Relaxed structures: Fm-3m Au(110) on R-3m SrZrN2(10-14)

6 cells of Au(110) on 3 of SrZrN2(10-14), with [1-1-1] along [20-2-1]; the film is strained by +0.4% and −0.6% in the plane and +0.3% along its normal. The learned potential PET-MAD placed the film on the substrate, for up to three pairs of terminations. DFT then relaxed up to 6 Å on each side of the interface, with the rest of the substrate held and the rest of the film rigid, and the same atoms of each slab alone.

The interface (Au48N60Sr30Zr30), relaxed in r2SCAN+rVV10:
168
Lattice="0 7.0762 0 -10.1092 0 0 0 0 50.4" pbc="T T F"
Sr -8.425 6.736 7.673
Sr -5.055 6.736 7.673
Sr -1.685 6.736 7.673
N -6.747 1.75 7.895
N -3.377 1.75 7.895
N -0.007 1.75 7.895
Zr -8.423 3.191 8.104
Zr -5.053 3.191 8.104
Zr -1.683 3.191 8.104
N -6.745 4.767 8.113
N -3.376 4.767 8.113
N -0.006 4.767 8.113
N -8.426 3.311 10.184
N -5.057 3.311 10.184
N -1.687 3.311 10.184
Sr -10.108 1.275 10.345
Sr -6.738 1.275 10.345
Sr -3.368 1.275 10.345
Zr -6.74 4.92 10.306
Zr -3.371 4.92 10.306
Zr -0.001 4.92 10.306
N -8.426 6.377 10.469
N -5.056 6.377 10.469
N -1.687 6.377 10.469
N -6.74 4.934 12.599
N -3.37 4.934 12.599
N 0 4.934 12.599
Sr -8.424 2.919 12.761
Sr -5.055 2.919 12.761
Sr -1.685 2.919 12.761
Zr -8.424 6.458 12.761
Zr -5.055 6.458 12.761
Zr -1.685 6.458 12.761
N -6.74 0.905 12.922
N -3.37 0.905 12.922
N 0 0.905 12.922
N -8.424 6.538 15.037
N -5.055 6.538 15.037
N -1.685 6.538 15.037
Zr -6.74 0.986 15.198
Zr -3.37 0.986 15.198
Zr 0 0.986 15.198
Sr -6.74 4.524 15.198
Sr -3.37 4.524 15.198
Sr 0 4.524 15.198
N -8.424 2.51 15.36
N -5.055 2.51 15.36
N -1.685 2.51 15.36
N -6.74 1.067 17.474
N -3.37 1.067 17.474
N 0 1.067 17.474
Zr -8.424 2.591 17.636
Zr -5.055 2.591 17.636
Zr -1.685 2.591 17.636
Sr -8.424 6.129 17.636
Sr -5.055 6.129 17.636
Sr -1.685 6.129 17.636
N -6.74 4.115 17.797
N -3.37 4.115 17.797
N 0 4.115 17.797
N -8.424 2.671 19.912
N -5.055 2.671 19.912
N -1.685 2.671 19.912
Sr -6.74 0.657 20.073
Sr -3.37 0.657 20.073
Sr 0 0.657 20.073
Zr -6.74 4.195 20.073
Zr -3.37 4.195 20.073
Zr 0 4.195 20.073
N -8.424 5.719 20.234
N -5.055 5.719 20.234
N -1.685 5.719 20.234
N -6.74 4.276 22.349
N -3.37 4.276 22.349
N 0 4.276 22.349
Sr -8.424 2.262 22.511
Sr -5.055 2.262 22.511
Sr -1.685 2.262 22.511
Zr -8.424 5.8 22.511
Zr -5.055 5.8 22.511
Zr -1.685 5.8 22.511
N -6.74 0.248 22.672
N -3.37 0.248 22.672
N 0 0.248 22.672
N -8.424 5.881 24.787
N -5.055 5.881 24.787
N -1.685 5.881 24.787
Zr -6.74 0.329 24.948
Zr -3.37 0.329 24.948
Zr 0 0.329 24.948
Sr -6.74 3.867 24.948
Sr -3.37 3.867 24.948
Sr 0 3.867 24.948
N -8.424 1.853 25.109
N -5.055 1.853 25.109
N -1.685 1.853 25.109
N -10.107 0.412 27.226
N -6.739 0.419 27.228
N -3.371 0.417 27.203
Zr -1.706 1.845 27.391
Zr -8.416 1.853 27.385
Zr -5.052 1.854 27.383
Sr -8.418 5.52 27.408
Sr -5.04 5.53 27.412
Sr -1.695 5.524 27.448
N -10.105 3.481 27.537
N -6.722 3.48 27.554
N -3.371 3.462 27.553
N -8.446 2.035 29.555
N -5.063 2.022 29.572
N -1.682 2.012 29.556
Zr -10.087 3.458 29.599
Zr -6.668 3.54 29.642
Zr -3.412 3.487 29.646
N -5.056 4.991 29.837
N -8.433 5.067 29.818
N -1.708 5.051 29.88
Sr -0.023 0.113 30.14
Sr -6.735 0.107 30.159
Sr -3.406 0.002 30.357
Au -1.52 4.468 31.934
Au -8.584 4.968 31.924
Au -4.107 3.629 32.842
Au -2.201 1.696 32.958
Au -9.698 2.514 33.033
Au -5.934 5.608 33.012
Au -6.873 3.046 33.089
Au -7.863 0.487 33.156
Au -4.998 1.083 33.218
Au -0.353 6.771 33.271
Au -3.185 6.166 33.68
Au -1.216 4.209 34.604
Au -8.643 5.05 34.617
Au -8.245 2.334 35.505
Au -3.261 2.404 35.501
Au -4.877 4.705 35.499
Au -6.556 7.022 35.546
Au -1.564 0.105 35.654
Au -0.618 2.462 36.848
Au -9.131 7.013 36.826
Au -4.09 0.029 36.897
Au -5.743 2.355 36.862
Au -7.409 4.686 36.99
Au -2.375 4.743 36.987
Au -6.578 0.006 38.394
Au -1.523 0.006 38.394
Au -8.263 2.364 38.394
Au -3.208 2.364 38.394
Au -9.947 4.723 38.394
Au -4.893 4.723 38.394
Au -9.107 0.003 39.813
Au -4.052 0.003 39.813
Au -5.737 2.362 39.813
Au -0.682 2.362 39.813
Au -7.422 4.721 39.813
Au -2.367 4.721 39.813
Au -6.579 0.002 41.397
Au -1.524 0.002 41.397
Au -8.263 2.361 41.397
Au -3.209 2.361 41.397
Au -9.948 4.719 41.397
Au -4.894 4.719 41.397
Au -9.105 0.003 42.661
Au -4.05 0.003 42.661
Au -5.735 2.362 42.661
Au -0.68 2.362 42.661
Au -7.42 4.72 42.661
Au -2.365 4.72 42.661

The strained slab of Fm-3m Au(110) alone (Au48), relaxed in r2SCAN+rVV10:
48
Lattice="0 7.0762 0 -10.1092 0 0 0 0 23.04" pbc="T T F"
Au -8.278 2.327 6.535
Au -3.224 2.327 6.535
Au -9.963 4.686 6.535
Au -4.909 4.686 6.535
Au -6.594 7.045 6.535
Au -1.539 7.045 6.535
Au -5.751 2.327 7.807
Au -0.697 2.327 7.807
Au -7.436 4.686 7.807
Au -2.381 4.686 7.807
Au -9.121 7.045 7.807
Au -4.066 7.045 7.807
Au -8.279 2.327 9.378
Au -3.225 2.327 9.378
Au -9.964 4.686 9.378
Au -4.909 4.686 9.378
Au -6.594 7.045 9.378
Au -1.54 7.045 9.378
Au -5.752 2.327 10.772
Au -0.697 2.327 10.772
Au -7.436 4.686 10.772
Au -2.382 4.686 10.772
Au -9.121 7.045 10.772
Au -4.067 7.045 10.772
Au -8.279 2.327 12.265
Au -3.224 2.327 12.265
Au -9.964 4.686 12.265
Au -4.909 4.686 12.265
Au -6.594 7.044 12.265
Au -1.539 7.044 12.265
Au -5.753 2.325 13.683
Au -0.699 2.325 13.683
Au -7.438 4.683 13.683
Au -2.384 4.683 13.683
Au -9.123 7.042 13.683
Au -4.068 7.042 13.683
Au -8.28 2.323 15.267
Au -3.225 2.323 15.267
Au -9.964 4.682 15.267
Au -4.91 4.682 15.267
Au -6.595 7.04 15.267
Au -1.54 7.04 15.267
Au -5.751 2.324 16.532
Au -0.697 2.324 16.532
Au -7.436 4.683 16.532
Au -2.381 4.683 16.532
Au -9.121 7.042 16.532
Au -4.066 7.042 16.532
